Relaxed structures from a DFT study of an adatom of Y on free-standing monolayer InSe

They can include metastable forms and reference structures, such as a clean host or a free molecule. Learned potentials proposed many of the starting structures, and made any amorphous part.

A slab (In72Se72Y, charge +2, net moment 1 μB), relaxed in r2SCAN+rVV10:
145
Lattice="24.0428 0 0 -12.0214 20.8217 0 0 0 21" pbc="T T F"
Se 0.003 2.408 7.164
Se -9.934 19.618 7.165
Se 9.939 19.618 7.165
Se 4.026 2.322 7.284
Se 8.025 2.317 7.294
Se 12.024 2.313 7.297
Se 16.023 2.317 7.292
Se 20.021 2.325 7.276
Se -2.008 5.81 7.292
Se 2.013 5.808 7.292
Se 6.02 5.789 7.294
Se 10.023 5.785 7.297
Se 14.025 5.786 7.297
Se 18.028 5.791 7.293
Se -4.005 9.263 7.294
Se 0.002 9.265 7.293
Se 4.01 9.261 7.293
Se 8.016 9.254 7.297
Se 12.025 9.251 7.297
Se 16.032 9.255 7.3
Se -6.001 12.72 7.295
Se -2 12.725 7.3
Se 2.004 12.725 7.298
Se 6.006 12.719 7.291
Se 10.02 12.715 7.294
Se 14.03 12.715 7.294
Se -7.993 16.175 7.294
Se -3.995 16.189 7.294
Se 0.002 16.192 7.298
Se 3.999 16.188 7.289
Se 7.998 16.174 7.286
Se 12.026 16.174 7.277
Se -5.984 19.659 7.293
Se -1.995 19.661 7.293
Se 1.998 19.661 7.291
Se 5.987 19.658 7.285
In 0.003 0.001 8.142
In 4.032 -0.001 8.506
In 20.012 0.001 8.498
In -2.013 3.49 8.5
In 2.017 3.491 8.505
In -10.004 17.331 8.503
In 10.008 17.328 8.498
In 8.046 0.009 8.57
In 12.024 0.002 8.574
In 16.002 0.007 8.566
In 6.044 3.488 8.567
In 10.031 3.478 8.575
In 14.017 3.478 8.574
In 18.005 3.488 8.564
In 8.029 6.946 8.575
In 12.024 6.941 8.578
In 16.019 6.946 8.576
In 0.003 6.967 8.565
In 4.031 6.961 8.57
In 20.016 6.962 8.57
In -6.009 10.41 8.577
In -2.003 10.417 8.577
In 2.008 10.418 8.576
In 6.015 10.41 8.574
In 10.022 10.397 8.575
In 14.026 10.397 8.577
In 12.025 13.846 8.566
In -4 13.876 8.577
In 0.003 13.881 8.578
In 4.005 13.876 8.573
In 8.009 13.852 8.567
In 16.039 13.851 8.571
In -5.985 17.338 8.566
In -1.994 17.349 8.576
In 1.999 17.35 8.573
In 5.991 17.338 8.558
In 0.004 0.002 10.93
In 4.133 0.06 11.299
In 19.913 0.065 11.288
In 2.121 3.546 11.297
In 21.926 3.546 11.292
In 0.004 6.964 11.347
In 10.015 17.21 11.289
In 14.036 17.214 11.295
In -5.987 17.34 11.348
In 5.994 17.34 11.34
In 8.059 0.009 11.355
In 12.025 0.002 11.361
In 15.99 0.009 11.352
In 6.073 3.504 11.357
In 10.036 3.48 11.363
In 14.012 3.48 11.362
In 17.976 3.505 11.354
In 8.033 6.949 11.363
In 12.024 6.94 11.365
In 16.015 6.949 11.364
In 4.039 6.972 11.356
In 20.009 6.972 11.356
In -6.01 10.41 11.365
In -2.001 10.417 11.364
In 2.007 10.417 11.363
In 6.016 10.41 11.362
In 10.021 10.392 11.363
In 14.027 10.393 11.365
In 8.004 13.841 11.353
In 12.025 13.813 11.356
In 16.044 13.84 11.357
In -3.999 13.877 11.364
In 0.003 13.881 11.364
In 4.005 13.877 11.36
In -1.994 17.348 11.363
In 2.001 17.348 11.36
Se 4.025 2.322 12.626
Se 8.029 2.314 12.646
Se 12.025 2.311 12.644
Se 16.021 2.313 12.642
Se 20.024 2.321 12.624
Se 0.001 2.439 12.616
Se -2.01 5.792 12.619
Se 2.016 5.793 12.622
Se 6.02 5.793 12.646
Se 10.023 5.785 12.646
Se 14.025 5.784 12.647
Se 18.029 5.792 12.646
Se -4.004 9.261 12.649
Se 0.003 9.252 12.642
Se 4.01 9.261 12.647
Se 8.015 9.255 12.645
Se 12.024 9.251 12.647
Se 16.033 9.255 12.647
Se -6.002 12.721 12.649
Se -1.999 12.725 12.645
Se 2.007 12.725 12.643
Se 6.007 12.721 12.645
Se 10.015 12.715 12.643
Se 14.032 12.715 12.647
Se -8.009 16.182 12.621
Se -4.005 16.196 12.643
Se 0.004 16.194 12.643
Se 4.014 16.196 12.638
Se 8.015 16.184 12.616
Se 12.024 16.178 12.625
Se -9.907 19.601 12.62
Se 9.915 19.604 12.6
Se -5.994 19.669 12.623
Se -1.994 19.661 12.647
Se 2.001 19.661 12.645
Se 6.003 19.668 12.616
Y 0 -0.001 13.836

A slab (In72Se72Y, charge +2, net moment 1 μB), relaxed in r2SCAN+rVV10:
145
Lattice="24.0428 0 0 -12.0214 20.8217 0 0 0 21" pbc="T T F"
Se 0.033 2.324 7.274
Se 4.047 2.313 7.309
Se 8.035 2.312 7.334
Se 12.038 2.311 7.347
Se 16.031 2.304 7.342
Se -1.996 5.819 7.326
Se 2.014 5.821 7.317
Se 6.031 5.787 7.312
Se 10.038 5.778 7.33
Se 18.042 5.789 7.341
Se 8.024 9.249 7.315
Se 12.038 9.241 7.33
Se 16.041 9.243 7.346
Se -4.007 9.268 7.34
Se -0.002 9.274 7.329
Se 4.008 9.27 7.304
Se -6.014 12.731 7.341
Se -2.012 12.735 7.337
Se 1.992 12.732 7.326
Se 5.998 12.716 7.302
Se 10.026 12.707 7.311
Se 14.039 12.708 7.331
Se -8.014 16.194 7.338
Se -4.014 16.2 7.338
Se -0.013 16.199 7.336
Se 3.989 16.189 7.327
Se 7.984 16.165 7.306
Se 12.047 16.161 7.301
Se 5.983 19.644 7.318
Se 10.025 19.631 7.27
Se -9.995 19.654 7.307
Se -6.009 19.668 7.338
Se -2.009 19.667 7.342
Se 1.992 19.661 7.339
Se 20.071 2.299 7.375
Se 14.042 5.775 7.352
In -1.939 3.503 8.528
In 2.048 3.493 8.514
In 10.02 17.297 8.501
In -12.008 20.813 8.5
In 8.016 20.755 8.517
In 4.022 0.006 8.598
In 8.016 0.004 8.619
In 6.047 3.487 8.598
In 10.033 3.474 8.616
In 14.022 3.472 8.628
In 18.033 3.473 8.556
In 8.036 6.943 8.597
In 12.028 6.938 8.617
In 16.027 6.945 8.628
In -4.009 6.97 8.609
In 0.017 6.979 8.604
In 4.047 6.969 8.581
In -6.014 10.425 8.62
In -2.003 10.432 8.615
In 2.014 10.423 8.599
In 6.019 10.406 8.585
In 10.028 10.393 8.596
In 14.03 10.398 8.615
In 8.009 13.834 8.577
In 12.028 13.843 8.594
In -8.015 13.879 8.617
In -4.012 13.891 8.619
In -0.008 13.887 8.612
In 4.003 13.868 8.597
In 1.986 17.343 8.614
In 5.988 17.32 8.597
In 14.028 17.338 8.596
In -6.01 17.352 8.616
In -2.013 17.353 8.619
In -0.012 20.819 8.621
In 3.983 20.809 8.608
In 23.94 0.06 11.297
In 2.226 3.612 11.296
In 17.872 3.565 11.34
In -1.871 3.66 11.306
In 10.009 17.074 11.281
In 7.914 20.622 11.294
In 3.985 0.026 11.384
In 7.995 0.005 11.406
In 6.07 3.495 11.388
In 10.033 3.476 11.403
In 14.008 3.474 11.42
In 8.042 6.945 11.385
In 12.027 6.938 11.404
In -4.025 7 11.393
In 0.031 7.005 11.392
In 4.072 7.004 11.366
In 16.018 6.955 11.42
In -6.022 10.443 11.406
In -2.006 10.439 11.402
In 2.015 10.431 11.386
In 6.022 10.405 11.372
In 10.029 10.387 11.384
In 14.029 10.396 11.402
In 7.992 13.795 11.363
In 12.033 13.818 11.384
In -4.019 13.899 11.405
In -0.012 13.89 11.398
In 3.997 13.863 11.384
In 16.015 13.898 11.404
In 1.979 17.342 11.4
In 5.975 17.294 11.385
In -6.027 17.363 11.402
In -2.023 17.355 11.406
In 13.992 17.362 11.382
In -0.03 20.818 11.407
In 3.951 20.809 11.392
Se 20.156 2.245 12.545
Se 2.055 5.847 12.644
Se 7.988 16.122 12.64
Se -10.14 19.738 12.613
Se 4.04 2.338 12.671
Se 8.03 2.319 12.685
Se 12.028 2.307 12.694
Se 16.048 2.297 12.701
Se 6.029 5.801 12.664
Se 10.028 5.784 12.682
Se 14.034 5.78 12.696
Se 18.057 5.778 12.702
Se -2.008 5.857 12.687
Se 12.028 9.248 12.681
Se -4.015 9.283 12.686
Se 0.007 9.286 12.68
Se 4.019 9.28 12.67
Se 8.019 9.253 12.662
Se 16.039 9.255 12.693
Se -6.027 12.75 12.687
Se -2.015 12.741 12.684
Se 1.996 12.732 12.673
Se 5.996 12.704 12.669
Se 10.014 12.704 12.66
Se 14.029 12.71 12.683
Se -8.055 16.23 12.673
Se -4.032 16.211 12.686
Se -0.017 16.199 12.684
Se 3.987 16.177 12.676
Se 12.017 16.156 12.667
Se 5.954 19.634 12.683
Se -6.059 19.684 12.675
Se -2.03 19.668 12.688
Se 1.979 19.659 12.686
Se 0.147 2.666 12.821
Se 9.809 19.37 12.776
Y 22.264 1.028 13.73

A slab (In72Se72Y, charge +2, net moment 1 μB), relaxed in r2SCAN+rVV10:
145
Lattice="24.0428 0 0 -12.0214 20.8217 0 0 0 21" pbc="T T F"
Se 0.034 2.333 7.113
Se 20.001 2.333 7.112
Se -2.004 5.839 7.145
Se -9.97 19.638 7.146
Se 5.963 19.637 7.146
Se 10.018 19.626 7.112
Se 4.036 2.31 7.182
Se 8.021 2.312 7.203
Se 12.015 2.312 7.203
Se 16 2.31 7.182
Se 2.015 5.81 7.182
Se 6.017 5.787 7.204
Se 10.018 5.784 7.204
Se 14.019 5.788 7.203
Se 18.021 5.81 7.182
Se -4.01 9.27 7.197
Se 0.003 9.269 7.197
Se 4.009 9.26 7.203
Se 8.015 9.254 7.204
Se 12.021 9.254 7.204
Se 16.027 9.26 7.202
Se -6.008 12.726 7.203
Se -2.003 12.729 7.2
Se 2.001 12.726 7.203
Se 6.006 12.72 7.203
Se 10.018 12.717 7.203
Se 14.03 12.72 7.203
Se -8.002 16.185 7.197
Se -4.003 16.192 7.2
Se -0.004 16.192 7.2
Se 3.995 16.185 7.197
Se 7.997 16.172 7.182
Se 12.039 16.172 7.182
Se -5.996 19.66 7.197
Se -2.003 19.663 7.203
Se 1.989 19.66 7.197
In -2.004 3.495 8.284
In -12 20.809 8.284
In 7.993 20.809 8.285
In 2.04 3.491 8.398
In 17.996 3.491 8.399
In 10.018 17.311 8.398
In 8.025 0.001 8.481
In 12.011 0.001 8.481
In 6.036 3.48 8.477
In 10.018 3.476 8.483
In 14 3.481 8.476
In 8.023 6.946 8.484
In 12.013 6.946 8.483
In -4.017 6.966 8.454
In 0.01 6.965 8.455
In 4.028 6.957 8.477
In 16.007 6.957 8.476
In -6.017 10.42 8.481
In -2.004 10.425 8.476
In 2.01 10.42 8.481
In 6.016 10.408 8.483
In 10.018 10.401 8.483
In 14.02 10.408 8.482
In -8.009 13.872 8.481
In -4.005 13.882 8.481
In -0.002 13.882 8.481
In 4.002 13.871 8.481
In 8.011 13.854 8.476
In 12.025 13.854 8.476
In -10.001 17.33 8.455
In -5.998 17.344 8.476
In -2.003 17.349 8.481
In 1.991 17.344 8.477
In 5.994 17.33 8.455
In -7.987 20.818 8.455
In 3.98 20.819 8.455
In -2.005 3.588 11.06
In -11.92 20.762 11.061
In 7.913 20.763 11.061
In 4.041 0.001 11.242
In 15.994 0.001 11.242
In 2.197 3.582 11.188
In 17.84 3.581 11.189
In -4.026 6.97 11.242
In 0.018 6.97 11.242
In 10.018 17.13 11.188
In -10.002 17.321 11.242
In 5.995 17.321 11.242
In 8.025 -0.001 11.268
In 12.011 -0.001 11.268
In 6.056 3.483 11.266
In 10.018 3.476 11.27
In 13.98 3.483 11.266
In 8.025 6.946 11.271
In 12.01 6.947 11.271
In 4.041 6.973 11.266
In 15.995 6.973 11.266
In -6.016 10.42 11.268
In -2.004 10.423 11.262
In 2.008 10.42 11.268
In 6.016 10.408 11.27
In 10.018 10.398 11.271
In 14.02 10.408 11.27
In 8.003 13.836 11.266
In 12.032 13.835 11.266
In -8.009 13.872 11.268
In -4.005 13.882 11.268
In -0.003 13.882 11.268
In 4.001 13.872 11.268
In -6 17.345 11.262
In -2.004 17.348 11.268
In 1.993 17.345 11.262
Se -0.001 2.313 12.373
Se 20.036 2.313 12.375
Se 10.018 19.665 12.376
Se 4.026 2.31 12.543
Se 16.01 2.31 12.542
Se -2.004 5.761 12.501
Se 2.01 5.802 12.543
Se 6.015 5.786 12.549
Se 14.02 5.786 12.549
Se 18.026 5.802 12.542
Se -0.002 9.25 12.541
Se -4.005 9.25 12.541
Se -2.004 12.724 12.548
Se 10.018 12.719 12.549
Se -8.017 16.198 12.541
Se -4.008 16.195 12.548
Se 0 16.195 12.548
Se 4.009 16.199 12.541
Se 8.002 16.18 12.542
Se 12.034 16.18 12.542
Se -10.038 19.676 12.501
Se -6.015 19.665 12.541
Se 2.008 19.665 12.541
Se 6.031 19.676 12.501
Se 8.023 2.309 12.555
Se 12.013 2.309 12.555
Se 10.018 5.783 12.553
Se 4.007 9.264 12.555
Se 8.014 9.254 12.553
Se 12.022 9.254 12.553
Se 16.028 9.263 12.555
Se -6.008 12.726 12.55
Se 2 12.726 12.55
Se 6.003 12.72 12.555
Se 14.033 12.719 12.555
Se -2.003 19.661 12.551
Y 22.04 1.158 13.888

A slab (In72Se72Y, net moment 1 μB), relaxed in r2SCAN+rVV10:
145
Lattice="24.0428 0 0 -12.0214 20.8217 0 0 0 21" pbc="T T F"
Se 9.817 19.546 7.175
Se 0.007 2.466 7.376
Se -9.942 19.622 7.393
Se -1.995 5.838 7.545
Se 18.029 5.779 7.535
Se -4.01 9.276 7.545
Se 7.976 16.149 7.519
Se 3.972 16.179 7.537
Se 5.955 19.657 7.518
Se 7.976 2.323 7.611
Se 12.001 2.314 7.581
Se 16.024 2.318 7.553
Se 20.07 2.335 7.567
Se 6.008 5.761 7.596
Se 10.012 5.778 7.584
Se 14.02 5.782 7.56
Se 3.997 9.242 7.572
Se 8.009 9.24 7.581
Se 12.022 9.246 7.565
Se 0.008 9.265 7.561
Se 16.032 9.254 7.565
Se -6.016 12.736 7.566
Se -2.015 12.734 7.572
Se 1.993 12.716 7.574
Se 5.997 12.706 7.552
Se 10.023 12.715 7.553
Se 14.026 12.718 7.557
Se -4.027 16.208 7.583
Se -0.025 16.199 7.574
Se 12.053 16.199 7.586
Se -2.038 19.671 7.588
Se 1.971 19.665 7.556
Se 2.003 5.723 7.742
Se -8.038 16.212 7.654
Se -6.063 19.692 7.679
Se 3.926 2.32 7.788
In 11.88 20.774 8.27
In 9.981 17.39 8.694
In 8.037 20.788 8.7
In 12.001 -0.002 8.849
In 16.001 0.003 8.819
In 14.021 3.47 8.837
In 18.043 3.471 8.819
In 12.024 6.935 8.845
In 16.037 6.931 8.827
In -4.013 6.954 8.809
In -6.005 10.417 8.836
In -2.003 10.411 8.835
In 5.998 10.401 8.844
In 10.02 10.402 8.839
In 14.027 10.404 8.838
In -0.009 13.882 8.846
In 3.999 13.875 8.831
In 8.004 13.853 8.82
In 12.024 13.866 8.833
In 5.982 17.341 8.784
In 1.988 17.352 8.832
In 8.003 0.017 8.892
In -1.955 3.515 8.87
In 6.001 3.482 8.93
In 10.002 3.469 8.866
In 4.033 6.949 8.883
In 8.009 6.929 8.864
In -0.026 6.975 8.881
In 1.999 10.404 8.857
In -4.016 13.888 8.851
In 16.021 13.863 8.857
In -10.039 17.442 8.872
In -6.008 17.352 8.9
In -2.022 17.356 8.861
In -8.128 20.778 8.941
In 1.846 3.401 9.028
In -0.321 0.555 10.902
In 19.993 0.023 11.502
In 10.035 17.308 11.491
In 16.019 0.005 11.602
In 14.036 3.469 11.622
In 18.051 3.483 11.603
In -3.978 6.9 11.586
In 12.035 6.937 11.629
In 16.045 6.929 11.613
In -5.987 10.39 11.621
In -1.997 10.402 11.623
In 2.001 10.401 11.645
In 6.018 10.431 11.629
In 10.028 10.407 11.624
In 14.034 10.4 11.624
In 16.041 13.843 11.633
In -4.005 13.879 11.638
In -0.001 13.879 11.629
In 4.008 13.88 11.616
In 8.021 13.871 11.602
In 12.038 13.85 11.615
In 6 17.341 11.565
In -2.005 17.351 11.648
In 2.005 17.351 11.617
In 0.006 20.819 11.634
In 8.044 0.015 11.67
In -1.774 3.161 11.733
In 6.032 3.495 11.709
In 10.023 3.473 11.653
In -0.018 6.942 11.658
In 8.026 6.94 11.652
In 4.071 6.998 11.651
In -5.992 17.346 11.678
In -10.018 17.413 11.685
In -8.059 20.789 11.745
In 1.887 3.447 11.884
Se -2.014 5.681 12.814
Se 8.036 16.215 12.824
Se 10.009 19.65 12.77
Se 6.024 19.655 12.833
Se 12.038 2.312 12.908
Se 16.048 2.311 12.883
Se 20.031 2.261 12.871
Se 10.038 5.79 12.921
Se 14.041 5.781 12.898
Se 18.048 5.779 12.889
Se 2.064 5.893 12.906
Se -3.991 9.217 12.883
Se 16.04 9.243 12.89
Se -0.007 9.265 12.929
Se 4.03 9.304 12.935
Se 8.023 9.268 12.904
Se 12.029 9.252 12.903
Se -5.998 12.7 12.912
Se -2.001 12.718 12.902
Se 2.009 12.731 12.9
Se 6.023 12.748 12.899
Se 10.022 12.728 12.894
Se 14.025 12.71 12.915
Se -8.019 16.158 12.892
Se -3.991 16.179 12.941
Se 0.011 16.194 12.905
Se 4.019 16.199 12.882
Se 11.993 16.2 12.854
Se -5.966 19.669 12.935
Se -1.979 19.661 12.932
Se 2.017 19.662 12.899
Se 4.018 2.307 12.97
Se 8.037 2.32 12.964
Se 6.036 5.811 12.971
Se -9.729 19.483 13.337
Y 0.126 0.289 13.738
Se 0.119 2.999 13.825

A slab (In72Se72Y, net moment 1 μB), relaxed in r2SCAN+rVV10:
145
Lattice="24.0428 0 0 -12.0214 20.8217 0 0 0 21" pbc="T T F"
Se 0.006 2.361 6.875
Se 20.021 2.362 6.873
Se -9.95 19.603 6.893
Se 5.935 19.603 6.896
Se 4.016 2.318 6.995
Se 8.015 2.319 7.019
Se 12.013 2.318 7.02
Se 16.011 2.317 6.996
Se -2.007 5.818 6.99
Se 2.014 5.811 7.015
Se 6.015 5.799 7.03
Se 10.014 5.799 7.038
Se 14.012 5.799 7.03
Se 18.013 5.811 7.016
Se -4.017 9.273 7.026
Se 0.002 9.273 7.027
Se 4.018 9.277 7.048
Se 16.009 9.277 7.047
Se -2.008 12.728 7.036
Se -8.027 16.181 7.034
Se -4.01 16.189 7.025
Se -0.005 16.189 7.026
Se 4.011 16.182 7.036
Se 10.013 19.59 6.968
Se -5.996 19.656 7.01
Se -2.008 19.665 7.016
Se 1.98 19.656 7.011
Se 8.017 9.278 7.066
Se 12.01 9.277 7.066
Se -6.029 12.732 7.053
Se 2.014 12.733 7.054
Se 6.033 12.762 7.076
Se 10.013 12.751 7.073
Se 13.994 12.762 7.075
Se 8.126 16.285 7.315
Se 11.901 16.286 7.315
In 19.977 0 8.075
In -11.971 20.818 8.075
In 1.985 3.464 8.215
In 18.042 3.464 8.214
In 22.035 3.46 8.168
In -8.03 20.802 8.244
In 4.013 20.802 8.245
In 8.014 0 8.293
In 12.014 -0.001 8.294
In 6.012 3.477 8.288
In 10.013 3.478 8.3
In 14.016 3.477 8.289
In -4.014 6.956 8.281
In -0.001 6.956 8.281
In 4.018 6.959 8.307
In 8.014 6.956 8.319
In 12.013 6.956 8.319
In 16.009 6.959 8.307
In -2.008 10.418 8.307
In 2.005 10.42 8.319
In 6.016 10.443 8.337
In 14.011 10.443 8.337
In 18.022 10.42 8.318
In -4.013 13.885 8.313
In -0.002 13.884 8.314
In 4.013 13.893 8.345
In 16.014 13.892 8.343
In -6.019 17.344 8.295
In 2.004 17.344 8.297
In -9.987 17.379 8.347
In -2.008 17.352 8.295
In 5.972 17.379 8.348
In 10.014 10.445 8.35
In 8.033 13.888 8.403
In 11.994 13.889 8.402
In 10.012 17.569 8.746
In 8.177 20.598 10.825
In 11.849 20.593 10.826
In -2.008 3.508 10.959
In 2.061 3.468 11.006
In 17.966 3.466 11.006
In -8.065 20.794 11.03
In 4.049 20.794 11.031
In 6.015 3.469 11.073
In 10.013 3.472 11.085
In 14.013 3.469 11.074
In 0.002 6.944 11.064
In 4.009 6.94 11.092
In 8.011 6.946 11.104
In 12.016 6.946 11.104
In 16.018 6.941 11.092
In 20.026 6.943 11.064
In -2.008 10.408 11.092
In 2 10.411 11.103
In 6.005 10.424 11.124
In 10.014 10.435 11.139
In 14.022 10.425 11.123
In 18.027 10.411 11.102
In -4.011 13.882 11.098
In -0.004 13.882 11.099
In 4.011 13.89 11.132
In 16.017 13.889 11.131
In -6.014 17.345 11.082
In 1.999 17.345 11.083
In -9.998 17.351 11.129
In -2.008 17.352 11.08
In 5.984 17.351 11.131
In -4.017 20.818 11.076
In 0.002 20.818 11.077
In 8.027 13.883 11.174
In 12 13.884 11.173
In 10.014 17.786 11.69
Se -0.032 2.258 12.244
Se 20.059 2.263 12.249
Se 3.994 2.292 12.322
Se 16.034 2.292 12.323
Se 1.988 5.746 12.334
Se 18.04 5.746 12.333
Se -2.007 5.757 12.318
Se -10.1 19.719 12.295
Se -6.04 19.675 12.328
Se 2.025 19.675 12.33
Se 6.087 19.72 12.294
Se 8.007 2.311 12.355
Se 12.02 2.311 12.356
Se 6.003 5.772 12.366
Se 10.013 5.778 12.373
Se 14.024 5.772 12.367
Se -4.008 9.235 12.365
Se -0.007 9.236 12.365
Se 3.994 9.24 12.38
Se 8.005 9.249 12.39
Se 12.023 9.248 12.39
Se 16.033 9.24 12.38
Se -6.005 12.719 12.381
Se -2.008 12.716 12.371
Se 1.99 12.719 12.381
Se 5.993 12.717 12.422
Se 14.035 12.718 12.421
Se -7.986 16.203 12.404
Se -4.005 16.2 12.364
Se -0.011 16.2 12.364
Se 3.971 16.203 12.405
Se 7.951 16.189 12.416
Se 12.077 16.19 12.415
Se -2.008 19.669 12.353
Se 10.014 12.712 12.468
Y 22.034 0.4 13.202
Se 10.016 18.801 14.127

A slab (In72Se72Y, net moment 1 μB), relaxed in r2SCAN+rVV10:
145
Lattice="24.0428 0 0 -12.0214 20.8217 0 0 0 21" pbc="T T F"
Se -9.809 19.55 7.179
Se 0 2.407 7.401
Se 9.89 19.603 7.394
Se 10.024 12.724 7.545
Se -7.98 16.15 7.528
Se -3.976 16.171 7.547
Se -5.949 19.655 7.528
Se 3.988 2.339 7.596
Se 8.021 2.323 7.562
Se 12.037 2.316 7.592
Se 16.051 2.323 7.608
Se 18.044 5.747 7.625
Se 6.016 5.788 7.568
Se 10.026 5.788 7.575
Se 14.034 5.781 7.596
Se -3.995 9.221 7.602
Se -0.001 9.23 7.597
Se 4 9.243 7.578
Se 16.038 9.237 7.593
Se 8.014 9.257 7.574
Se 12.026 9.251 7.571
Se -5.995 12.696 7.567
Se -1.995 12.7 7.586
Se 2.001 12.709 7.583
Se 5.994 12.711 7.555
Se 14.022 12.719 7.564
Se 0.012 16.188 7.584
Se 3.995 16.195 7.572
Se 7.966 16.178 7.558
Se 11.982 16.218 7.586
Se -1.979 19.661 7.561
Se 2.019 19.662 7.581
Se -2 5.727 7.692
Se 2.002 5.757 7.664
Se 6.064 19.693 7.749
Se 20.07 2.244 7.795
In -11.896 20.733 8.28
In -9.998 17.392 8.711
In -8.028 20.769 8.702
In 8.046 0.005 8.83
In 6.024 3.48 8.843
In 10.025 3.476 8.849
In 8.02 6.945 8.848
In 6.004 10.413 8.846
In 10.022 10.423 8.837
In 14.027 10.409 8.847
In -4 13.867 8.843
In 4.007 13.881 8.846
In 8.006 13.87 8.82
In 12.015 13.891 8.83
In 16.039 13.857 8.83
In -5.987 17.331 8.794
In -1.994 17.348 8.841
In 16.009 0.017 8.893
In 1.938 3.409 8.882
In 14.038 3.471 8.876
In 18.027 3.457 8.943
In -0.001 6.943 8.913
In 4.028 6.943 8.868
In 12.026 6.945 8.856
In 16.037 6.928 8.879
In 20.028 6.923 8.906
In -5.998 10.394 8.862
In -1.998 10.393 8.875
In 2.003 10.399 8.864
In 0.004 13.872 8.857
In 5.994 17.312 8.893
In 2.012 17.351 8.867
In 9.952 17.379 8.885
In 0.016 20.815 8.853
In -1.909 3.395 8.95
In 8.15 20.724 9.033
In 11.724 20.242 10.907
In 4.038 0.036 11.5
In 14.029 17.306 11.513
In 8.022 0.011 11.611
In 6.031 3.5 11.625
In 10.016 3.481 11.634
In 4.034 6.968 11.645
In 8.02 6.954 11.634
In 12.019 6.954 11.64
In -6.011 10.417 11.647
In 6.016 10.439 11.631
In 10.02 10.43 11.622
In 14.021 10.421 11.633
In -4.008 13.882 11.629
In 0.002 13.88 11.641
In 4.012 13.889 11.634
In 8.033 13.923 11.596
In 12.001 13.89 11.613
In 16.03 13.87 11.612
In -5.996 17.347 11.576
In -2.003 17.352 11.626
In -0.021 20.818 11.638
In 15.946 0.025 11.66
In 1.95 3.438 11.695
In 14.02 3.481 11.663
In 18.001 3.475 11.722
In 16.024 6.944 11.666
In -0.004 6.959 11.691
In 20.009 6.958 11.684
In -2.002 10.409 11.662
In 2.005 10.412 11.65
In 6.019 17.332 11.671
In 2.012 17.353 11.655
In 10.165 17.699 11.745
In -1.954 3.447 11.754
In 8.085 20.732 11.886
Se -8.011 16.21 12.844
Se 8.104 16.23 12.83
Se -9.987 19.661 12.791
Se -6.036 19.674 12.833
Se 4.017 2.286 12.862
Se 8.01 2.315 12.904
Se 12.005 2.313 12.914
Se -2.028 5.818 12.947
Se 2.038 5.796 12.905
Se 6.024 5.791 12.925
Se 10.016 5.792 12.913
Se 14.01 5.797 12.932
Se -4.016 9.277 12.946
Se 4.023 9.276 12.924
Se 8.019 9.269 12.9
Se 12.016 9.269 12.909
Se 16.021 9.269 12.92
Se -6.015 12.737 12.91
Se -2.009 12.734 12.917
Se 2.008 12.729 12.914
Se 10.014 12.739 12.899
Se 14.017 12.743 12.894
Se 6.034 12.753 12.894
Se -4.016 16.203 12.893
Se -0.009 16.195 12.91
Se 4 16.181 12.939
Se 12.07 16.218 12.879
Se -2.029 19.663 12.909
Se 1.948 19.659 12.945
Se 5.884 19.661 12.917
Se 15.993 2.319 12.981
Se 20.037 2.324 12.981
Se 18.015 5.799 12.977
Se 0.006 9.275 12.954
Se 0.012 2.646 13.342
Y 11.709 20.778 13.739
Se 9.36 19.42 13.821
